Relaxed structures from a DFT study of AlCl3 adsorbed on fluorinated rutile SnO2(110), with 4.7 terminal F and 4.7 bridging F per nm²

They can include metastable forms and reference structures, such as a clean host or a free molecule. Learned potentials proposed many of the starting structures, and made any amorphous part.

A slab (AlCl3F24O84Sn48), relaxed in r2SCAN+rVV10 with the first 78 atoms held:
160
Lattice="11.7086 0 0 4.0184 10.9974 0 0 0 35" pbc="T T F"
F 2.622 1.834 5.001
F 5.241 3.667 5.001
F 7.865 5.499 5.001
F 10.487 7.33 5.001
F 13.108 9.16 5.001
F 4.019 10.996 5
F 7.162 0.92 5.77
F 9.783 2.751 5.77
F 12.404 4.586 5.769
F 3.317 6.419 5.77
F 5.939 8.251 5.77
F 8.559 10.085 5.769
Sn 11.705 0.003 6.897
Sn 2.618 1.837 6.897
Sn 5.239 3.67 6.898
Sn 7.86 5.502 6.898
Sn 10.481 7.336 6.897
Sn 13.102 9.168 6.897
O 9.626 0.186 7.003
O 4.697 1.655 7.011
O 12.247 2.019 7.004
O 7.318 3.487 7.01
O 3.159 3.853 7.006
O 9.939 5.321 7.011
O 5.781 5.686 7.006
O 12.559 7.154 7.012
O 8.402 7.519 7.005
O 3.473 8.987 7.01
O 11.023 9.352 7.005
O 6.094 10.82 7.011
Sn 5.851 0.004 7.1
Sn 8.472 1.837 7.101
Sn 11.093 3.67 7.098
Sn 13.714 5.503 7.1
Sn 4.627 7.336 7.1
Sn 7.248 9.169 7.099
O 7.161 0.921 8.353
O 9.782 2.755 8.352
O 12.402 4.587 8.352
O 3.316 6.42 8.352
O 5.937 8.254 8.352
O 8.558 10.087 8.352
O 11.704 0.006 8.982
O 2.617 1.838 8.983
O 5.239 3.671 8.984
O 7.86 5.503 8.984
O 10.481 7.336 8.983
O 13.102 9.17 8.983
Sn 1.308 0.92 10.277
Sn 3.929 2.753 10.277
Sn 6.55 4.586 10.278
Sn 9.171 6.419 10.278
Sn 11.792 8.252 10.277
Sn 14.413 10.085 10.277
O 9.217 0.771 10.363
Sn 7.162 0.921 10.416
O 5.106 1.071 10.364
O 11.839 2.604 10.364
Sn 9.783 2.753 10.415
O 7.727 2.903 10.363
O 2.751 4.437 10.364
Sn 12.404 4.586 10.414
O 10.348 4.736 10.364
O 5.373 6.27 10.362
Sn 3.317 6.42 10.415
O 12.969 6.569 10.362
O 7.994 8.103 10.363
Sn 5.938 8.252 10.415
O 3.882 8.402 10.363
O 10.614 9.936 10.362
Sn 8.559 10.085 10.415
O 6.503 10.235 10.362
O 11.706 0.004 11.594
O 2.618 1.837 11.595
O 5.239 3.671 11.595
O 7.86 5.504 11.595
O 10.482 7.336 11.595
O 13.102 9.169 11.594
O 7.161 0.919 12.446
O 9.791 2.759 12.452
O 12.406 4.588 12.455
O 3.317 6.419 12.455
O 5.939 8.252 12.457
O 8.551 10.079 12.454
Sn 11.705 0.003 13.636
Sn 2.619 1.837 13.632
Sn 5.241 3.671 13.635
Sn 7.86 5.501 13.637
Sn 10.482 7.335 13.632
Sn 13.105 9.169 13.634
O 9.649 0.156 13.678
O 4.677 1.686 13.684
Sn 8.478 1.84 13.745
O 12.271 1.986 13.694
O 7.298 3.518 13.678
O 3.186 3.818 13.695
O 9.916 5.353 13.693
O 5.806 5.651 13.689
O 12.538 7.189 13.693
O 8.425 7.483 13.696
O 3.45 9.019 13.687
O 11.047 9.32 13.685
O 6.07 10.851 13.695
Sn 5.846 -0.001 13.75
Sn 11.098 3.672 13.775
Sn 13.717 5.504 13.774
Sn 4.628 7.335 13.773
Sn 7.245 9.166 13.779
O 7.164 0.921 15.034
O 9.774 2.747 15.064
O 12.406 4.587 15.066
O 3.32 6.42 15.069
O 5.936 8.25 15.072
O 8.566 10.089 15.068
O 11.686 0.008 15.706
O 2.633 1.824 15.696
O 5.259 3.66 15.704
O 7.86 5.479 15.707
O 10.477 7.35 15.696
O 13.102 9.187 15.703
Sn 1.309 0.918 16.947
Sn 3.929 2.757 16.947
Sn 9.171 6.419 16.947
Sn 11.798 8.248 16.946
O 11.867 2.571 17.027
O 2.775 4.404 17.033
Sn 6.549 4.583 16.983
O 10.329 4.771 17.028
O 12.949 6.6 17.033
O 8.018 8.07 17.04
Sn 14.413 10.082 16.982
O 6.483 10.266 17.04
O 9.216 0.735 17.085
Sn 7.161 0.917 17.08
O 5.107 1.107 17.064
Sn 9.792 2.758 17.139
O 7.694 2.91 17.086
O 5.397 6.235 17.051
O 3.859 8.434 17.051
O 10.652 9.92 17.062
Sn 12.408 4.587 17.153
Sn 3.318 6.418 17.156
Sn 5.937 8.25 17.159
Sn 8.557 10.081 17.15
F 0.005 0.011 18.283
F 2.628 1.832 18.273
F 5.221 3.665 18.287
F 7.873 5.505 18.284
F 10.482 7.344 18.273
F 13.093 9.152 18.287
F 9.814 2.773 19.03
F 12.404 4.585 19.047
F 8.59 10.104 19.045
F 7.093 0.863 19.083
F 3.31 6.413 19.05
F 5.952 8.261 19.053
Al 7.566 1.2 20.817
Cl 9.476 0.29 20.868
Cl 7.361 3.306 20.86
Cl 6.11 0.182 21.928

A slab (AlCl3F24O84Sn48), relaxed in r2SCAN+rVV10 with the first 78 atoms held:
160
Lattice="11.7086 0 0 4.0184 10.9974 0 0 0 35" pbc="T T F"
F 2.622 1.834 5.001
F 5.241 3.667 5.001
F 7.865 5.499 5.001
F 10.487 7.33 5.001
F 13.108 9.16 5.001
F 4.019 10.996 5
F 7.162 0.92 5.77
F 9.783 2.751 5.77
F 12.404 4.586 5.769
F 3.317 6.419 5.77
F 5.939 8.251 5.77
F 8.559 10.085 5.769
Sn 11.705 0.003 6.897
Sn 2.618 1.837 6.897
Sn 5.239 3.67 6.898
Sn 7.86 5.502 6.898
Sn 10.481 7.336 6.897
Sn 13.102 9.168 6.897
O 9.626 0.186 7.003
O 4.697 1.655 7.011
O 12.247 2.019 7.004
O 7.318 3.487 7.01
O 3.159 3.853 7.006
O 9.939 5.321 7.011
O 5.781 5.686 7.006
O 12.559 7.154 7.012
O 8.402 7.519 7.005
O 3.473 8.987 7.01
O 11.023 9.352 7.005
O 6.094 10.82 7.011
Sn 5.851 0.004 7.1
Sn 8.472 1.837 7.101
Sn 11.093 3.67 7.098
Sn 13.714 5.503 7.1
Sn 4.627 7.336 7.1
Sn 7.248 9.169 7.099
O 7.161 0.921 8.353
O 9.782 2.755 8.352
O 12.402 4.587 8.352
O 3.316 6.42 8.352
O 5.937 8.254 8.352
O 8.558 10.087 8.352
O 11.704 0.006 8.982
O 2.617 1.838 8.983
O 5.239 3.671 8.984
O 7.86 5.503 8.984
O 10.481 7.336 8.983
O 13.102 9.17 8.983
Sn 1.308 0.92 10.277
Sn 3.929 2.753 10.277
Sn 6.55 4.586 10.278
Sn 9.171 6.419 10.278
Sn 11.792 8.252 10.277
Sn 14.413 10.085 10.277
O 9.217 0.771 10.363
Sn 7.162 0.921 10.416
O 5.106 1.071 10.364
O 11.839 2.604 10.364
Sn 9.783 2.753 10.415
O 7.727 2.903 10.363
O 2.751 4.437 10.364
Sn 12.404 4.586 10.414
O 10.348 4.736 10.364
O 5.373 6.27 10.362
Sn 3.317 6.42 10.415
O 12.969 6.569 10.362
O 7.994 8.103 10.363
Sn 5.938 8.252 10.415
O 3.882 8.402 10.363
O 10.614 9.936 10.362
Sn 8.559 10.085 10.415
O 6.503 10.235 10.362
O 11.706 0.004 11.594
O 2.618 1.837 11.595
O 5.239 3.671 11.595
O 7.86 5.504 11.595
O 10.482 7.336 11.595
O 13.102 9.169 11.594
O 7.159 0.921 12.446
O 9.79 2.76 12.452
O 12.405 4.589 12.455
O 3.316 6.42 12.455
O 5.938 8.253 12.457
O 8.55 10.081 12.454
Sn 11.703 0.004 13.637
Sn 2.618 1.838 13.632
Sn 5.24 3.672 13.635
Sn 7.859 5.503 13.637
Sn 10.481 7.337 13.632
Sn 13.104 9.171 13.635
O 9.647 0.157 13.676
O 4.675 1.688 13.685
Sn 8.476 1.841 13.745
O 12.27 1.987 13.693
O 7.296 3.519 13.68
O 3.185 3.82 13.692
O 9.915 5.354 13.693
O 5.804 5.652 13.688
O 12.537 7.19 13.696
O 8.424 7.485 13.694
O 3.449 9.021 13.688
O 11.046 9.321 13.684
O 6.069 10.853 13.697
Sn 5.845 0.001 13.75
Sn 11.097 3.674 13.775
Sn 13.716 5.505 13.774
Sn 4.626 7.337 13.773
Sn 7.244 9.167 13.78
O 7.164 0.922 15.034
O 9.773 2.748 15.064
O 12.407 4.586 15.066
O 3.319 6.421 15.069
O 5.935 8.251 15.072
O 8.566 10.09 15.068
O 11.681 0.012 15.707
O 2.63 1.83 15.697
O 5.253 3.664 15.703
O 7.858 5.485 15.706
O 10.472 7.354 15.696
O 13.1 9.193 15.704
Sn 1.307 0.921 16.945
Sn 3.928 2.759 16.95
Sn 9.169 6.421 16.95
Sn 11.795 8.25 16.943
O 11.863 2.573 17.034
O 2.774 4.406 17.038
Sn 6.546 4.587 16.977
O 10.327 4.774 17.023
O 12.946 6.601 17.029
O 8.016 8.072 17.043
Sn 14.41 10.086 16.988
O 6.482 10.268 17.036
O 9.214 0.739 17.088
Sn 7.159 0.92 17.081
O 5.105 1.11 17.064
Sn 9.788 2.762 17.139
O 7.689 2.913 17.081
O 5.394 6.238 17.051
O 3.856 8.437 17.051
O 10.649 9.923 17.063
Sn 12.406 4.589 17.153
Sn 3.315 6.421 17.156
Sn 5.934 8.253 17.159
Sn 8.555 10.083 17.15
F 0.011 0.012 18.283
F 2.626 1.833 18.273
F 5.226 3.667 18.288
F 7.869 5.502 18.284
F 10.481 7.346 18.272
F 13.089 9.146 18.285
F 9.786 2.8 19.031
F 12.399 4.59 19.047
F 8.583 10.112 19.045
F 7.094 0.871 19.084
F 3.306 6.417 19.051
F 5.948 8.265 19.054
Cl 9.554 0.215 20.751
Al 7.629 1.098 20.819
Cl 7.409 3.191 21.006
Cl 10.253 10.971 21.906

A slab (AlCl3F24O84Sn48), relaxed in r2SCAN+rVV10 with the first 78 atoms held:
160
Lattice="11.7086 0 0 4.0184 10.9974 0 0 0 35" pbc="T T F"
F 2.622 1.834 5.001
F 5.241 3.667 5.001
F 7.865 5.499 5.001
F 10.487 7.33 5.001
F 13.108 9.16 5.001
F 4.019 10.996 5
F 7.162 0.92 5.77
F 9.783 2.751 5.77
F 12.404 4.586 5.769
F 3.317 6.419 5.77
F 5.939 8.251 5.77
F 8.559 10.085 5.769
Sn 11.705 0.003 6.897
Sn 2.618 1.837 6.897
Sn 5.239 3.67 6.898
Sn 7.86 5.502 6.898
Sn 10.481 7.336 6.897
Sn 13.102 9.168 6.897
O 9.626 0.186 7.003
O 4.697 1.655 7.011
O 12.247 2.019 7.004
O 7.318 3.487 7.01
O 3.159 3.853 7.006
O 9.939 5.321 7.011
O 5.781 5.686 7.006
O 12.559 7.154 7.012
O 8.402 7.519 7.005
O 3.473 8.987 7.01
O 11.023 9.352 7.005
O 6.094 10.82 7.011
Sn 5.851 0.004 7.1
Sn 8.472 1.837 7.101
Sn 11.093 3.67 7.098
Sn 13.714 5.503 7.1
Sn 4.627 7.336 7.1
Sn 7.248 9.169 7.099
O 7.161 0.921 8.353
O 9.782 2.755 8.352
O 12.402 4.587 8.352
O 3.316 6.42 8.352
O 5.937 8.254 8.352
O 8.558 10.087 8.352
O 11.704 0.006 8.982
O 2.617 1.838 8.983
O 5.239 3.671 8.984
O 7.86 5.503 8.984
O 10.481 7.336 8.983
O 13.102 9.17 8.983
Sn 1.308 0.92 10.277
Sn 3.929 2.753 10.277
Sn 6.55 4.586 10.278
Sn 9.171 6.419 10.278
Sn 11.792 8.252 10.277
Sn 14.413 10.085 10.277
O 9.217 0.771 10.363
Sn 7.162 0.921 10.416
O 5.106 1.071 10.364
O 11.839 2.604 10.364
Sn 9.783 2.753 10.415
O 7.727 2.903 10.363
O 2.751 4.437 10.364
Sn 12.404 4.586 10.414
O 10.348 4.736 10.364
O 5.373 6.27 10.362
Sn 3.317 6.42 10.415
O 12.969 6.569 10.362
O 7.994 8.103 10.363
Sn 5.938 8.252 10.415
O 3.882 8.402 10.363
O 10.614 9.936 10.362
Sn 8.559 10.085 10.415
O 6.503 10.235 10.362
O 11.706 0.004 11.594
O 2.618 1.837 11.595
O 5.239 3.671 11.595
O 7.86 5.504 11.595
O 10.482 7.336 11.595
O 13.102 9.169 11.594
O 3.313 6.425 12.445
O 7.161 0.921 12.454
O 9.782 2.756 12.455
O 12.394 4.585 12.452
O 5.943 8.261 12.452
O 8.557 10.087 12.455
Sn 11.704 0.005 13.63
Sn 2.62 1.841 13.636
Sn 5.238 3.672 13.644
Sn 7.856 5.503 13.636
Sn 10.481 7.338 13.631
Sn 13.102 9.17 13.632
O 9.649 0.153 13.681
O 4.675 1.69 13.692
O 12.27 1.987 13.689
O 7.293 3.521 13.692
O 3.182 3.824 13.671
O 9.914 5.355 13.696
Sn 13.71 5.5 13.75
O 5.801 5.655 13.672
O 12.539 7.186 13.684
O 8.425 7.486 13.69
O 3.45 9.018 13.683
O 11.048 9.318 13.682
O 6.071 10.855 13.697
Sn 5.852 0.005 13.772
Sn 8.471 1.837 13.772
Sn 11.091 3.67 13.778
Sn 4.631 7.339 13.75
Sn 7.25 9.172 13.779
O 3.323 6.41 15.039
O 7.164 0.917 15.066
O 9.787 2.743 15.066
O 12.416 4.591 15.066
O 5.93 8.242 15.067
O 8.568 10.078 15.066
O 2.613 1.872 15.699
O 5.219 3.698 15.714
O 7.83 5.52 15.699
O 10.494 7.34 15.694
O 13.103 9.168 15.698
O 15.716 10.991 15.694
Sn 1.304 0.921 16.933
Sn 9.172 6.423 16.934
O 9.239 0.742 17.046
O 5.081 1.102 17.031
Sn 3.925 2.753 16.985
O 7.706 2.937 17.03
Sn 6.551 4.589 16.984
O 10.323 4.769 16.994
Sn 11.791 8.262 16.956
O 10.635 9.905 17.046
Sn 14.405 10.089 16.956
O 6.481 10.27 16.993
O 11.864 2.578 17.055
O 2.774 4.426 17.091
O 5.375 6.245 17.091
Sn 3.318 6.418 17.091
O 12.977 6.619 17.062
O 8.009 8.07 17.055
O 3.833 8.412 17.062
Sn 7.158 0.926 17.154
Sn 9.779 2.758 17.153
Sn 12.392 4.592 17.15
Sn 5.936 8.265 17.151
Sn 8.556 10.09 17.153
F 2.608 1.788 18.265
F 5.264 3.636 18.279
F 7.909 5.495 18.265
F 10.491 7.329 18.269
F 13.101 9.171 18.288
F 4.019 10.991 18.268
F 7.162 0.921 19.048
F 9.786 2.778 19.046
F 12.311 4.727 19.038
F 5.838 8.389 19.038
F 8.535 10.091 19.047
F 3.343 6.381 19.105
Cl 3.134 3.647 20.558
Cl 5.98 5.644 20.563
Al 3.867 5.63 20.703
Cl 2.967 6.906 22.084

A slab (AlCl3F24O84Sn48), relaxed in r2SCAN+rVV10 with the first 78 atoms held:
160
Lattice="11.7086 0 0 4.0184 10.9974 0 0 0 35" pbc="T T F"
F 2.622 1.834 5.001
F 5.241 3.667 5.001
F 7.865 5.499 5.001
F 10.487 7.33 5.001
F 13.108 9.16 5.001
F 4.019 10.996 5
F 7.162 0.92 5.77
F 9.783 2.751 5.77
F 12.404 4.586 5.769
F 3.317 6.419 5.77
F 5.939 8.251 5.77
F 8.559 10.085 5.769
Sn 11.705 0.003 6.897
Sn 2.618 1.837 6.897
Sn 5.239 3.67 6.898
Sn 7.86 5.502 6.898
Sn 10.481 7.336 6.897
Sn 13.102 9.168 6.897
O 9.626 0.186 7.003
O 4.697 1.655 7.011
O 12.247 2.019 7.004
O 7.318 3.487 7.01
O 3.159 3.853 7.006
O 9.939 5.321 7.011
O 5.781 5.686 7.006
O 12.559 7.154 7.012
O 8.402 7.519 7.005
O 3.473 8.987 7.01
O 11.023 9.352 7.005
O 6.094 10.82 7.011
Sn 5.851 0.004 7.1
Sn 8.472 1.837 7.101
Sn 11.093 3.67 7.098
Sn 13.714 5.503 7.1
Sn 4.627 7.336 7.1
Sn 7.248 9.169 7.099
O 7.161 0.921 8.353
O 9.782 2.755 8.352
O 12.402 4.587 8.352
O 3.316 6.42 8.352
O 5.937 8.254 8.352
O 8.558 10.087 8.352
O 11.704 0.006 8.982
O 2.617 1.838 8.983
O 5.239 3.671 8.984
O 7.86 5.503 8.984
O 10.481 7.336 8.983
O 13.102 9.17 8.983
Sn 1.308 0.92 10.277
Sn 3.929 2.753 10.277
Sn 6.55 4.586 10.278
Sn 9.171 6.419 10.278
Sn 11.792 8.252 10.277
Sn 14.413 10.085 10.277
O 9.217 0.771 10.363
Sn 7.162 0.921 10.416
O 5.106 1.071 10.364
O 11.839 2.604 10.364
Sn 9.783 2.753 10.415
O 7.727 2.903 10.363
O 2.751 4.437 10.364
Sn 12.404 4.586 10.414
O 10.348 4.736 10.364
O 5.373 6.27 10.362
Sn 3.317 6.42 10.415
O 12.969 6.569 10.362
O 7.994 8.103 10.363
Sn 5.938 8.252 10.415
O 3.882 8.402 10.363
O 10.614 9.936 10.362
Sn 8.559 10.085 10.415
O 6.503 10.235 10.362
O 11.706 0.004 11.594
O 2.618 1.837 11.595
O 5.239 3.671 11.595
O 7.86 5.504 11.595
O 10.482 7.336 11.595
O 13.102 9.169 11.594
O 9.775 2.756 12.447
O 7.152 0.92 12.457
O 12.41 4.596 12.451
O 3.314 6.42 12.454
O 5.937 8.252 12.451
O 8.561 10.091 12.454
Sn 11.7 0.005 13.645
Sn 2.615 1.838 13.628
Sn 5.239 3.672 13.63
Sn 7.861 5.504 13.631
Sn 10.48 7.338 13.63
Sn 13.107 9.174 13.643
O 9.645 0.158 13.668
O 4.672 1.69 13.693
O 12.267 1.988 13.673
O 7.296 3.521 13.684
Sn 11.097 3.673 13.744
O 3.183 3.822 13.685
O 9.917 5.353 13.68
O 5.806 5.653 13.682
O 12.538 7.19 13.7
O 8.425 7.484 13.68
O 3.451 9.02 13.682
O 11.05 9.319 13.696
O 6.067 10.853 13.695
Sn 5.853 0.008 13.787
Sn 8.464 1.833 13.763
Sn 13.715 5.505 13.78
Sn 4.627 7.336 13.769
Sn 7.247 9.169 13.765
O 9.788 2.755 15.037
O 7.171 0.929 15.088
O 12.394 4.575 15.066
O 3.323 6.415 15.066
O 5.938 8.247 15.06
O 8.567 10.066 15.056
O 11.67 0.025 15.712
O 2.592 1.866 15.684
O 5.251 3.676 15.693
O 7.867 5.498 15.696
O 10.477 7.318 15.691
O 13.114 9.203 15.712
Sn 1.319 0.918 16.943
Sn 3.93 2.758 16.931
Sn 6.548 4.601 16.949
Sn 11.793 8.249 16.924
O 5.067 1.097 16.974
O 2.771 4.405 17.047
O 5.393 6.244 17.042
Sn 9.165 6.422 16.955
O 12.945 6.596 17.006
O 8.013 8.064 17.035
O 3.851 8.434 17.041
O 10.636 9.902 17.04
Sn 14.408 10.094 17.033
O 6.494 10.264 16.99
O 9.24 0.768 17.065
O 11.841 2.569 17.083
Sn 9.786 2.757 17.085
O 7.736 2.959 17.061
O 10.305 4.747 17.077
Sn 5.93 8.263 17.146
Sn 8.556 10.079 17.135
Sn 7.143 0.927 17.197
Sn 12.408 4.59 17.15
Sn 3.313 6.425 17.152
F 2.652 1.83 18.252
F 5.243 3.672 18.265
F 7.858 5.506 18.287
F 10.487 7.326 18.266
F 13.075 9.113 18.279
F 4.138 10.919 18.255
F 12.337 4.658 19.043
F 3.299 6.411 19.047
F 5.942 8.262 19.041
F 8.526 10.077 19.031
F 9.824 2.71 19.11
Cl 6.978 1.062 19.493
F 9.872 0.129 19.763
Al 10.273 1.584 20.492
Cl 0.659 1.798 20.624
Cl 9.121 2.211 22.108

A slab (F24O84Sn48), relaxed in r2SCAN+rVV10 with the first 78 atoms held:
156
Lattice="11.7086 0 0 4.0184 10.9974 0 0 0 31" pbc="T T F"
F 2.622 1.834 5.001
F 5.241 3.667 5.001
F 7.865 5.499 5.001
F 10.487 7.33 5.001
F 13.108 9.16 5.001
F 4.019 10.996 5
F 7.162 0.92 5.77
F 9.783 2.751 5.77
F 12.404 4.586 5.769
F 3.317 6.419 5.77
F 5.939 8.251 5.77
F 8.559 10.085 5.769
Sn 11.705 0.003 6.897
Sn 2.618 1.837 6.897
Sn 5.239 3.67 6.898
Sn 7.86 5.502 6.898
Sn 10.481 7.336 6.897
Sn 13.102 9.168 6.897
O 9.626 0.186 7.003
O 4.697 1.655 7.011
O 12.247 2.019 7.004
O 7.318 3.487 7.01
O 3.159 3.853 7.006
O 9.939 5.321 7.011
O 5.781 5.686 7.006
O 12.559 7.154 7.012
O 8.402 7.519 7.005
O 3.473 8.987 7.01
O 11.023 9.352 7.005
O 6.094 10.82 7.011
Sn 5.851 0.004 7.1
Sn 8.472 1.837 7.101
Sn 11.093 3.67 7.098
Sn 13.714 5.503 7.1
Sn 4.627 7.336 7.1
Sn 7.248 9.169 7.099
O 7.161 0.921 8.353
O 9.782 2.755 8.352
O 12.402 4.587 8.352
O 3.316 6.42 8.352
O 5.937 8.254 8.352
O 8.558 10.087 8.352
O 11.704 0.006 8.982
O 2.617 1.838 8.983
O 5.239 3.671 8.984
O 7.86 5.503 8.984
O 10.481 7.336 8.983
O 13.102 9.17 8.983
Sn 1.308 0.92 10.277
Sn 3.929 2.753 10.277
Sn 6.55 4.586 10.278
Sn 9.171 6.419 10.278
Sn 11.792 8.252 10.277
Sn 14.413 10.085 10.277
O 9.217 0.771 10.363
Sn 7.162 0.921 10.416
O 5.106 1.071 10.364
O 11.839 2.604 10.364
Sn 9.783 2.753 10.415
O 7.727 2.903 10.363
O 2.751 4.437 10.364
Sn 12.404 4.586 10.414
O 10.348 4.736 10.364
O 5.373 6.27 10.362
Sn 3.317 6.42 10.415
O 12.969 6.569 10.362
O 7.994 8.103 10.363
Sn 5.938 8.252 10.415
O 3.882 8.402 10.363
O 10.614 9.936 10.362
Sn 8.559 10.085 10.415
O 6.503 10.235 10.362
O 11.706 0.004 11.594
O 2.618 1.837 11.595
O 5.239 3.671 11.595
O 7.86 5.504 11.595
O 10.482 7.336 11.595
O 13.102 9.169 11.594
O 7.168 0.921 12.431
O 9.802 2.759 12.444
O 3.32 6.412 12.444
O 8.536 10.065 12.449
O 12.409 4.581 12.45
O 5.949 8.252 12.453
Sn 2.619 1.837 13.631
Sn 5.242 3.67 13.628
Sn 7.867 5.496 13.621
Sn 4.021 10.992 13.619
O 9.646 0.148 13.711
O 4.677 1.684 13.662
Sn 8.489 1.843 13.72
O 12.271 1.979 13.681
O 7.3 3.51 13.655
O 3.191 3.813 13.687
O 9.926 5.363 13.713
O 5.815 5.647 13.68
O 12.545 7.178 13.664
Sn 10.502 7.345 13.689
O 8.437 7.482 13.74
O 3.436 9.017 13.707
Sn 13.089 9.155 13.683
O 11.041 9.328 13.652
O 6.079 10.85 13.682
Sn 9.853 10.992 13.703
Sn 11.103 3.671 13.772
Sn 2.01 5.5 13.773
Sn 4.628 7.331 13.751
Sn 7.249 9.163 13.802
O 7.142 0.926 14.976
O 12.42 4.549 15.049
O 3.35 6.392 15.038
O 5.903 8.272 15.048
O 9.753 2.775 15.054
O 8.591 10.117 15.075
O 11.717 0.032 15.67
O 2.657 1.809 15.698
O 5.274 3.62 15.696
O 7.857 5.428 15.677
O 10.547 7.411 15.784
O 13.014 9.15 15.778
Sn 9.145 6.436 16.862
O 12.989 6.546 16.876
O 7.945 8.088 16.904
Sn 14.418 10.099 16.867
O 9.207 0.8 16.981
Sn 1.315 0.931 16.952
Sn 7.182 0.9 16.959
O 11.859 2.572 17.019
Sn 3.942 2.745 16.954
O 2.795 4.377 17.018
Sn 6.529 4.588 16.964
O 10.327 4.777 17.032
O 5.395 6.237 17.006
O 3.851 8.429 17.009
O 6.483 10.283 17.039
O 5.149 1.103 17.143
Sn 9.788 2.79 17.142
O 7.655 2.887 17.15
Sn 12.42 4.59 17.136
Sn 3.315 6.408 17.125
Sn 5.906 8.266 17.135
Sn 8.563 10.047 17.163
O 10.68 9.954 17.229
Sn 11.837 8.2 17.334
F 11.696 0.031 18.234
F 7.846 5.493 18.24
F 2.643 1.829 18.283
F 5.226 3.677 18.299
F 10.03 7.417 18.313
F 13.243 9.576 18.343
F 9.723 2.684 19.041
F 12.422 4.499 19.028
F 3.376 6.37 19.019
F 5.962 8.251 19.031
F 12.211 7.626 19.124
F 8.527 10.105 19.061
